Relaxed structures: Pm-3m CoAl(110) on C2/m CoGe(110)

5 cells of CoAl(110) on 2 of CoGe(110), with [1-11] along [001]; the film is strained by +4.5% and −0.7% in the plane and −0.5% along its normal. The learned potential PET-MAD placed the film on the substrate, for up to three pairs of terminations. DFT then relaxed up to 6 Å on each side of the interface, with the rest of the substrate held and the rest of the film rigid, and the same atoms of each slab alone.

The interface (30 Al, 62 Co and 32 Ge atoms), relaxed in r2SCAN+rVV10:
124
Lattice="4.8611 0 0 -1.9212 11.9809 0 0 0 38.4" pbc="T T F"
Ge 0.254 2.849 6.837
Ge -0.707 8.839 6.837
Ge 2.249 0.929 7.387
Ge 1.288 6.919 7.387
Co 0.322 4.777 8.232
Co -0.638 10.767 8.232
Ge 2.736 4.607 8.386
Ge 1.776 10.598 8.386
Co 3.886 2.554 8.796
Co 2.925 8.544 8.796
Co 1.503 2.612 8.857
Co 0.542 8.602 8.857
Ge 0.287 0.626 9.55
Ge -0.674 6.616 9.55
Co 2.728 0.485 9.672
Co 1.768 6.475 9.672
Ge 0.249 3.845 10.394
Ge -0.711 9.835 10.394
Ge 2.681 2.434 10.888
Ge 1.72 8.424 10.888
Co 0.236 5.82 11.707
Co -0.725 11.811 11.707
Ge 2.664 5.694 11.791
Ge 1.703 11.684 11.791
Co 1.47 3.7 12.411
Co 3.901 3.7 12.411
Co 0.509 9.691 12.411
Co 2.94 9.691 12.411
Co 2.694 1.572 13.103
Ge 0.273 1.709 13.058
Co 1.733 7.562 13.103
Ge -0.687 7.699 13.058
Ge 0.273 5.03 13.926
Ge -0.687 11.021 13.926
Ge 2.667 3.515 14.418
Ge 1.706 9.506 14.418
Ge 3.597 0.784 15.23
Co 1.198 0.934 15.259
Ge 2.67 6.901 15.335
Co 0.27 7.029 15.337
Co 1.459 4.905 15.921
Co 3.888 4.905 15.941
Co 0.475 10.699 15.95
Co 2.917 10.771 15.902
Ge 0.271 2.877 16.354
Co 2.707 2.725 16.514
Ge -0.713 8.772 16.756
Co 1.73 8.661 17.024
Ge 1.265 0.037 17.447
Ge 0.246 6.161 17.618
Ge 2.582 4.656 17.909
Ge 1.764 10.873 17.876
Ge 3.683 1.845 18.419
Co 1.166 2.087 18.398
Co 0.132 7.931 19.282
Ge 2.549 7.689 19.377
Co 0.116 0.137 19.491
Co 2.56 0.217 19.527
Co 3.741 5.689 19.625
Co 1.318 5.605 19.679
Co 2.515 3.334 19.841
Ge 0.058 3.597 19.755
Ge -0.473 10.115 19.81
Co 1.94 9.903 19.886
Al 1.515 1.612 21.411
Co 3.946 1.656 21.552
Al -0.074 6.492 21.613
Co 2.352 6.449 21.729
Co -1.131 8.805 21.665
Co 0.504 11.206 21.741
Al 2.883 11.251 21.707
Co 0.875 4.116 21.795
Al 3.266 4.183 21.792
Al 1.308 8.773 21.753
Co 0.798 0.481 23.61
Al 3.219 0.507 23.614
Al -0.058 2.838 23.607
Co 2.368 2.855 23.638
Al 1.545 5.294 23.709
Co 3.989 5.295 23.708
Co 0.608 7.645 23.686
Al 3.05 7.658 23.675
Al -0.295 10.041 23.651
Co 2.145 10.045 23.68
Al 1.585 1.67 25.617
Co 4.019 1.667 25.61
Al 3.155 4.049 25.624
Co 0.722 4.058 25.631
Co -1.034 8.862 25.635
Al 1.395 8.864 25.643
Co 0.526 11.26 25.616
Al 2.958 11.27 25.619
Al -0.148 6.465 25.663
Co 2.285 6.47 25.652
Co 0.806 0.473 27.602
Al 3.236 0.473 27.61
Al -0.065 2.869 27.61
Co 2.366 2.869 27.602
Al 1.495 5.265 27.61
Co 3.926 5.266 27.602
Co 0.625 7.662 27.602
Al 3.055 7.661 27.61
Al -0.246 10.058 27.61
Co 2.186 10.058 27.602
Co 4.015 1.671 29.549
Co 0.714 4.067 29.549
Co 2.275 6.463 29.549
Co -1.026 8.859 29.549
Co 0.534 11.255 29.549
Al 1.585 1.671 29.59
Al 3.145 4.067 29.59
Al -0.156 6.464 29.59
Al 1.405 8.86 29.59
Al 2.965 11.256 29.59
Co 0.807 0.472 31.468
Co 2.367 2.868 31.468
Co 3.927 5.264 31.468
Co 0.626 7.66 31.468
Co 2.186 10.056 31.468
Al 3.236 0.474 31.611
Al -0.065 2.87 31.611
Al 1.496 5.267 31.611
Al 3.056 7.663 31.611
Al -0.245 10.059 31.611

The strained slab of Pm-3m CoAl(110) alone (30 Al and 30 Co atoms), relaxed in r2SCAN+rVV10:
60
Lattice="4.8611 0 0 -1.9212 11.9809 0 0 0 23.04" pbc="T T F"
Al 1.551 1.675 6.495
Al 3.111 4.072 6.495
Al -0.189 6.468 6.495
Al 1.371 8.864 6.495
Al 2.931 11.261 6.495
Co 3.982 1.675 6.659
Co 0.681 4.07 6.659
Co 2.241 6.467 6.659
Co -1.06 8.863 6.659
Co 0.5 11.259 6.659
Al 3.201 0.477 8.543
Al -0.1 2.873 8.543
Al 1.46 5.269 8.543
Al 3.02 7.666 8.543
Al -0.281 10.062 8.543
Co 0.77 0.477 8.574
Co 2.331 2.873 8.574
Co 3.891 5.269 8.574
Co 0.59 7.665 8.574
Co 2.15 10.061 8.574
Al 1.551 1.675 10.527
Co 3.981 1.675 10.535
Co 0.68 4.071 10.535
Al 3.111 4.072 10.527
Al -0.19 6.468 10.527
Co 2.24 6.467 10.535
Co -1.06 8.863 10.535
Al 1.37 8.864 10.527
Co 0.5 11.26 10.535
Al 2.93 11.26 10.527
Co 0.771 0.477 12.504
Al 3.201 0.477 12.512
Al -0.1 2.873 12.512
Co 2.331 2.873 12.504
Al 1.46 5.269 12.512
Co 3.891 5.269 12.504
Co 0.59 7.665 12.504
Al 3.02 7.665 12.512
Al -0.281 10.061 12.512
Co 2.151 10.062 12.504
Al 1.55 1.675 14.492
Co 3.98 1.674 14.451
Co 0.679 4.071 14.451
Al 3.11 4.071 14.492
Al -0.191 6.467 14.492
Co 2.24 6.467 14.451
Co -1.061 8.863 14.451
Al 1.369 8.864 14.492
Co 0.499 11.259 14.451
Al 2.93 11.26 14.492
Co 0.772 0.475 16.37
Co 2.332 2.872 16.37
Co 3.892 5.268 16.37
Co 0.591 7.664 16.37
Co 2.151 10.06 16.37
Al 3.201 0.478 16.513
Al -0.1 2.874 16.513
Al 1.46 5.27 16.513
Al 3.021 7.666 16.513
Al -0.28 10.063 16.513

The interface (30 Al, 62 Co and 32 Ge atoms), relaxed in r2SCAN+rVV10:
124
Lattice="4.8611 0 0 -1.9212 11.9809 0 0 0 38.4" pbc="T T F"
Ge 2.025 0.864 6.815
Ge 1.065 6.854 6.815
Ge 2.731 4.572 7.686
Co 0.281 4.76 7.675
Ge 1.77 10.562 7.686
Co -0.68 10.751 7.675
Co 1.481 2.63 8.176
Co 3.9 2.598 8.234
Co 0.521 8.621 8.176
Co 2.939 8.588 8.234
Ge 0.249 0.649 8.912
Ge -0.712 6.639 8.912
Co 2.714 0.456 9.043
Co 1.753 6.446 9.043
Ge 0.253 3.847 9.777
Ge -0.707 9.837 9.777
Ge 2.668 2.448 10.205
Ge 1.707 8.439 10.205
Co 0.234 5.829 11.067
Co -0.727 11.819 11.067
Ge 2.664 5.693 11.15
Ge 1.704 11.683 11.15
Co 1.464 3.696 11.767
Co 3.894 3.706 11.784
Co 0.503 9.686 11.767
Co 2.934 9.697 11.784
Co 2.694 1.572 12.448
Ge 0.273 1.709 12.404
Co 1.733 7.562 12.448
Ge -0.687 7.699 12.404
Ge 0.273 5.03 13.271
Ge -0.687 11.021 13.271
Ge 2.667 3.515 13.764
Ge 1.706 9.506 13.764
Ge 3.627 0.847 14.631
Co 1.206 0.984 14.587
Ge 2.667 6.837 14.631
Co 0.246 6.974 14.587
Co 1.466 4.859 15.271
Co 3.883 4.855 15.257
Co 0.532 10.84 15.286
Co 2.945 10.831 15.278
Ge 0.269 2.862 15.777
Ge -0.68 8.845 15.835
Co 2.738 2.736 15.94
Co 1.745 8.722 15.965
Ge 0.191 6.078 16.839
Ge -0.681 11.961 16.903
Ge 2.653 4.66 17.291
Ge 1.759 10.672 17.331
Co 1.205 2.045 17.755
Ge 2.643 7.88 18.017
Co 0.19 8.098 17.955
Ge 3.662 1.908 18.061
Co 1.306 5.768 18.838
Co 3.767 6.007 18.91
Co 0.053 0.02 18.99
Co 0.61 11.874 18.965
Ge -0.708 9.971 19.424
Co 2.437 3.809 19.467
Co 1.788 9.708 19.474
Ge -0.089 4.04 19.644
Ge 1.55 1.702 19.902
Ge 0.819 7.547 20.015
Al 2.625 5.772 21.337
Al 4.338 0.94 21.551
Co 0.17 5.853 21.575
Co -1.589 10.527 21.641
Al 0.854 10.604 21.599
Co 3.595 3.373 21.7
Al 1.163 3.402 21.784
Al -0.815 8.239 21.817
Co 1.949 0.948 21.886
Co 1.699 8.248 21.881
Al -0.589 4.621 23.617
Co 1.853 4.647 23.641
Co 0.282 2.192 23.671
Al 2.739 2.226 23.689
Al 0.919 6.971 23.667
Co 3.345 6.962 23.666
Co 0.064 9.42 23.703
Al 2.495 9.45 23.715
Al -0.828 11.744 23.681
Co 1.628 11.791 23.665
Co 1.907 1.016 25.64
Al 4.34 1.011 25.642
Al 1.047 3.415 25.624
Co 3.48 3.421 25.637
Co 0.163 5.798 25.634
Al 2.596 5.801 25.648
Al -0.715 8.19 25.636
Co 1.715 8.197 25.646
Co -1.577 10.598 25.665
Al 0.853 10.61 25.653
Co 0.256 2.212 27.614
Al 2.686 2.212 27.621
Al -0.615 4.608 27.621
Co 1.816 4.608 27.614
Al 0.945 7.004 27.621
Co 3.376 7.005 27.614
Co 0.075 9.401 27.614
Al 2.505 9.4 27.621
Al -0.796 11.796 27.621
Co 1.635 11.797 27.614
Co 1.905 1.013 29.561
Al 4.336 1.014 29.602
Al 1.035 3.41 29.602
Co 3.465 3.41 29.561
Co 0.164 5.806 29.561
Al 2.595 5.806 29.602
Al -0.706 8.203 29.602
Co 1.724 8.202 29.561
Co -1.577 10.598 29.561
Al 0.854 10.599 29.602
Co 0.256 2.211 31.479
Co 1.817 4.607 31.479
Co 3.377 7.003 31.479
Co 0.076 9.399 31.479
Co 1.636 11.795 31.479
Al 2.686 2.213 31.623
Al -0.615 4.609 31.623
Al 0.945 7.005 31.623
Al 2.506 9.402 31.623
Al -0.795 11.798 31.623

The interface (30 Al, 62 Co and 32 Ge atoms), relaxed in r2SCAN+rVV10:
124
Lattice="4.8611 0 0 -1.9212 11.9809 0 0 0 38.4" pbc="T T F"
Ge 2.681 3.322 6.848
Ge 1.72 9.312 6.848
Co 0.268 3.506 6.955
Co -0.693 9.496 6.955
Co 1.468 1.375 7.486
Co 3.87 1.403 7.518
Co 0.507 7.365 7.486
Co 2.909 7.394 7.518
Ge -0.715 5.422 7.931
Ge -1.675 11.413 7.931
Co 1.742 5.214 8.093
Co 0.781 11.204 8.093
Ge 0.258 2.641 9.015
Ge -0.703 8.632 9.015
Ge 2.636 1.198 9.452
Ge 1.676 7.188 9.452
Ge 2.675 4.554 10.272
Co 0.24 4.694 10.267
Ge 1.714 10.544 10.272
Co -0.721 10.684 10.267
Co 1.476 2.567 10.982
Co 3.894 2.557 10.99
Co 2.933 8.548 10.99
Co 0.515 8.558 10.982
Ge 0.271 0.561 11.616
Ge -0.69 6.552 11.616
Co 2.694 0.427 11.657
Co 1.733 6.417 11.657
Ge 0.273 3.885 12.48
Ge -0.687 9.876 12.48
Ge 2.667 2.37 12.972
Ge 1.706 8.361 12.972
Ge 2.667 5.692 13.84
Co 0.246 5.829 13.795
Ge 1.706 11.682 13.84
Co -0.715 11.819 13.795
Co 1.47 3.7 14.487
Co 3.901 3.7 14.487
Co 0.509 9.691 14.487
Co 2.94 9.691 14.487
Ge 0.256 1.711 15.142
Ge -0.687 7.706 15.09
Co 2.674 1.558 15.195
Co 1.727 7.581 15.16
Ge 0.321 4.974 15.994
Ge -0.65 11.091 15.991
Ge 1.686 9.563 16.476
Ge 2.559 3.402 16.605
Ge 2.66 6.752 17.212
Co 0.214 6.935 17.233
Ge 3.616 0.884 17.436
Co 1.215 1.063 17.419
Co 3.9 4.771 17.872
Co 2.929 10.867 17.947
Co 0.471 10.865 18.049
Co 1.453 4.866 18.098
Ge -0.741 8.82 18.35
Co 1.714 8.575 18.585
Ge 0.225 2.859 18.75
Co 2.667 2.754 19.144
Ge 0.549 6.561 19.506
Ge 1.186 0.229 19.635
Ge 3.008 5.081 19.876
Ge 1.768 10.416 19.891
Al 3.763 1.671 21.387
Co 1.345 1.638 21.534
Al 0.503 3.995 21.618
Co -0.455 6.367 21.6
Al -1.264 8.796 21.561
Co 1.167 8.842 21.607
Al 1.981 6.464 21.739
Co 2.774 11.276 21.695
Co 2.905 3.945 21.77
Al 0.309 11.23 21.779
Co 3.04 0.446 23.626
Al 0.594 0.47 23.613
Co -0.301 2.793 23.6
Al 2.123 2.773 23.63
Co 1.246 5.205 23.638
Al 3.689 5.202 23.631
Al 0.374 7.614 23.592
Co 2.821 7.617 23.622
Co -0.48 9.993 23.627
Al 1.962 9.998 23.612
Co 1.362 1.613 25.597
Al 3.795 1.621 25.599
Al 0.475 4 25.59
Co 2.907 4.012 25.593
Co -0.389 6.41 25.586
Al 2.039 6.412 25.593
Al -1.257 8.806 25.599
Co 1.172 8.805 25.582
Al 0.313 11.206 25.586
Co 2.744 11.203 25.584
Al 0.575 0.418 27.57
Co 3.007 0.418 27.562
Co -0.294 2.814 27.562
Al 2.135 2.814 27.57
Co 1.266 5.21 27.562
Al 3.696 5.21 27.57
Al 0.395 7.606 27.57
Co 2.826 7.606 27.562
Co -0.475 10.003 27.562
Al 1.955 10.002 27.57
Co 1.355 1.615 29.509
Al 3.786 1.616 29.55
Al 0.485 4.012 29.55
Co 2.915 4.012 29.509
Co -0.386 6.408 29.509
Al 2.045 6.408 29.55
Al -1.256 8.805 29.55
Co 1.174 8.804 29.509
Al 0.304 11.201 29.55
Co 2.735 11.2 29.509
Co 3.007 0.416 31.428
Co -0.294 2.813 31.428
Co 1.267 5.209 31.428
Co 2.827 7.605 31.428
Co -0.474 10.001 31.428
Al 0.576 0.419 31.571
Al 2.136 2.815 31.571
Al 3.696 5.211 31.571
Al 0.395 7.607 31.571
Al 1.956 10.004 31.571
